Relaxed surfaces of Bi2SbSe4 (C2/m)

Miller indices refer to the conventional cell with roughly a = 15.6 Å, b = 4.1 Å, c = 7.5 Å, beta = 114.2°. A slab's termination, or an adsorbate's site, needn't be the most stable one. Unless it was free, the lattice is the bulk crystal's, which may come from another functional.

A (40-1) slab (8 Bi, 4 Sb and 16 Se atoms), relaxed in r2SCAN+rVV10 with the first 11 atoms held:
28
Lattice="4.0177 0 0 2.0088 13.7038 0 0 0 29.5544" pbc="T T F"
Bi 4.018 12.416 11.854
Se 4.018 0.943 12.866
Se 4.018 7.484 13.056
Bi 2.009 9.714 14.068
Se 4.018 11.649 14.683
Sb 2.009 1.05 14.871
Se 2.009 4.154 15.059
Bi 4.018 6.089 15.675
Se 2.009 8.32 16.686
Se 4.018 1.157 16.877
Bi 2.009 3.387 17.888
Se 4.018 3.379 7.472
Sb 2.009 13.614 7.992
Bi 2.009 5.27 8.128
Se 4.018 12.059 8.846
Se 4.018 7.552 8.926
Bi 4.018 2.113 9.986
Se 2.009 4.717 10.743
Sb 2.009 7.355 10.881
Se 2.009 10.546 11.322
Se 4.018 5.25 18.549
Sb 4.018 8.501 18.824
Se 4.018 11.246 18.952
Bi 2.009 13.674 19.652
Se 2.009 1.736 20.429
Se 2.009 8.426 20.778
Bi 4.018 10.704 21.602
Se 2.009 12.572 22.27

A (40-1) slab (16 Bi, 8 Sb and 32 Se atoms), relaxed in r2SCAN+rVV10 with the first 22 atoms held:
56
Lattice="4.0177 0 0 0 27.4076 0 0 0 29.7425" pbc="T T F"
Bi 0 12.416 11.854
Bi 2.009 26.12 11.854
Se 0 0.943 12.866
Se 2.009 14.647 12.866
Se 0 7.484 13.056
Se 2.009 21.188 13.056
Bi 2.009 9.714 14.068
Bi 0 23.418 14.068
Se 0 11.649 14.683
Se 2.009 25.353 14.683
Sb 2.009 1.05 14.871
Sb 0 14.754 14.871
Se 2.009 4.154 15.059
Se 0 17.858 15.059
Bi 0 6.089 15.675
Bi 2.009 19.793 15.675
Se 2.009 8.32 16.686
Se 0 22.024 16.686
Se 0 1.157 16.877
Se 2.009 14.861 16.877
Bi 2.009 3.387 17.888
Bi 0 17.091 17.888
Se 0 3.394 7.473
Se 2.009 16.933 7.47
Sb 0 27.339 7.993
Bi 2.009 5.29 8.132
Bi 0 18.796 8.134
Se 2.009 25.782 8.849
Se 0 7.56 8.927
Se 2.009 21.087 8.965
Se 0 14.063 9.304
Bi 0 2.137 9.984
Bi 2.009 15.819 10.093
Se 2.009 4.736 10.746
Se 0 18.255 10.785
Sb 2.009 7.38 10.886
Sb 0 20.986 10.916
Se 2.009 10.598 11.187
Se 0 24.214 11.311
Se 2.009 18.997 18.431
Se 0 5.206 18.555
Sb 2.009 22.225 18.827
Sb 0 8.424 18.857
Se 0 11.067 18.997
Se 2.009 24.957 18.957
Bi 0 27.393 19.649
Bi 2.009 13.666 19.758
Se 2.009 1.74 20.438
Se 2.009 8.243 20.816
Se 0 22.124 20.777
Se 0 17.429 20.893
Bi 0 10.513 21.61
Bi 2.009 24.416 21.608
Sb 2.009 15.872 21.749
Se 2.009 12.41 22.269
Se 0 26.278 22.273

A (201) slab (16 Bi, 8 Sb and 32 Se atoms), relaxed in r2SCAN+rVV10:
56
Lattice="8.0353 0 0 2.0088 12.6183 0 0 0 29.4092" pbc="T T F"
Se 2.074 7.837 7.386
Se 6.024 7.928 7.351
Se 4.008 1.139 7.464
Se 8.1 1.097 7.457
Bi 2.482 10.927 7.716
Bi 5.618 10.934 7.728
Sb 4.076 6.403 8.299
Sb 8.043 6.48 8.34
Bi 6.052 1.199 9.36
Bi 2.035 1.532 9.484
Se 2.023 4.308 9.463
Se 6.078 4.288 9.644
Se 4.04 10.935 9.907
Se 8.056 11.08 10.086
Se 4.038 7.269 11.164
Se 8.073 7.306 11.196
Bi 4.103 4.413 11.684
Bi 8.032 4.402 11.71
Se 3.996 1.437 11.815
Se 8.096 1.465 11.801
Sb 8.031 12.029 12.518
Sb 4.033 12.409 12.914
Bi 2.055 7.53 13.198
Bi 6.055 7.47 13.301
Se 1.98 10.412 13.626
Se 6.074 10.452 13.621
Se 6.05 4.658 13.738
Se 2.052 4.648 13.944
Se 1.987 0.707 15.417
Se 6.02 0.694 15.624
Se 8.003 7.516 15.74
Se 4.063 7.561 15.737
Bi 8.017 10.5 16.061
Bi 3.996 10.442 16.163
Sb 2.004 5.563 16.448
Sb 6.045 5.942 16.844
Se 8.072 3.915 17.544
Se 3.971 3.887 17.564
Bi 7.97 0.937 17.675
Bi 4.041 0.952 17.657
Se 2.007 10.7 18.189
Se 6.007 10.667 18.173
Se 6.021 6.891 19.277
Se 2.002 7.036 19.455
Se 5.997 1.064 19.718
Se 2.014 1.045 19.899
Bi 1.997 3.82 19.878
Bi 6.016 4.153 20.002
Sb 6.043 11.493 21.027
Sb 1.976 11.565 21.061
Bi 3.561 7.043 21.645
Bi 8.461 7.038 21.636
Se 8.059 4.214 21.898
Se 3.968 4.255 21.904
Se 8.062 10.043 22.013
Se 3.977 10.134 21.978

A (110) slab (16 Bi, 8 Sb and 32 Se atoms), relaxed in r2SCAN+rVV10 with the first 26 atoms held:
56
Lattice="7.9704 0 0 -2.3114 13.656 0 0 0 29.921" pbc="T T F"
Se 2.406 4.232 11.577
Se 5.236 11.06 11.577
Bi 5.017 5.444 12.13
Bi -0.123 12.272 12.13
Se 4.515 0.409 12.544
Se -0.626 7.237 12.544
Se 0.418 0.85 13.511
Se 3.247 7.678 13.511
Bi 2.745 2.643 13.926
Bi 5.574 9.471 13.926
Se 5.356 3.855 14.479
Se 0.215 10.683 14.479
Sb 5.945 0.839 14.96
Sb 0.804 7.667 14.96
Se 1.394 4.652 15.442
Se 4.223 11.48 15.442
Bi 4.005 5.863 15.995
Bi -1.136 12.691 15.995
Se 3.502 0.829 16.41
Se 6.331 7.657 16.41
Se 7.376 1.269 17.377
Se 2.235 8.097 17.377
Bi 1.732 3.063 17.791
Bi 4.561 9.891 17.791
Se 4.343 4.274 18.344
Se -0.798 11.102 18.344
Sb -0.449 12.436 7.469
Se 3.423 3.594 7.643
Se 6.007 10.397 7.609
Bi 5.623 5.044 8.266
Bi 2.092 11.126 8.339
Se 0.284 6.936 8.69
Se 3.131 13.585 8.724
Se 4.351 7.106 9.529
Se 1.448 0.211 9.609
Bi 3.7 2.145 9.877
Bi -1.361 8.9 9.851
Se 6.29 3.497 10.441
Se 1.277 10.226 10.735
Sb 1.596 6.99 10.933
Sb 6.783 0.114 11.068
Sb -0.033 8.392 18.853
Sb 5.154 1.516 18.988
Se 3.161 11.937 19.186
Se 0.46 5.01 19.48
Bi 3.05 6.362 20.044
Bi -2.171 13.263 20.07
Se 5.302 8.295 20.312
Se 2.398 1.401 20.392
Se 6.466 1.571 21.231
Se 1.307 8.578 21.197
Bi 2.346 11.036 21.582
Bi 1.127 3.462 21.655
Se 3.327 4.912 22.278
Se -1.569 11.765 22.312
Sb 4.887 9.727 22.452

A (20-1) slab (6 Bi, 3 Sb and 12 Se atoms), relaxed in r2SCAN+rVV10:
21
Lattice="4.0177 0 0 2.0088 8.3075 0 0 0 30.5281" pbc="T T F"
Se 4.008 7.382 7.103
Bi 2.006 4.875 7.517
Se 4.014 2.849 7.711
Sb 2.001 8.266 8.705
Se 2.007 5.404 10.158
Bi 4.016 3.28 10.613
Se 2.01 1.072 10.72
Se 4.019 3.434 13.536
Bi 2.008 0.967 13.642
Se 2.008 7.286 13.974
Sb 2.009 4.446 15.264
Se 2.009 1.607 16.554
Bi 2.01 7.926 16.886
Se 4.017 5.459 16.992
Se 2.008 7.821 19.809
Bi 4.019 5.613 19.915
Se 2.011 3.489 20.37
Sb 2.017 0.627 21.823
Se 4.021 6.044 22.817
Bi 2.011 4.018 23.011
Se 4.028 1.511 23.425
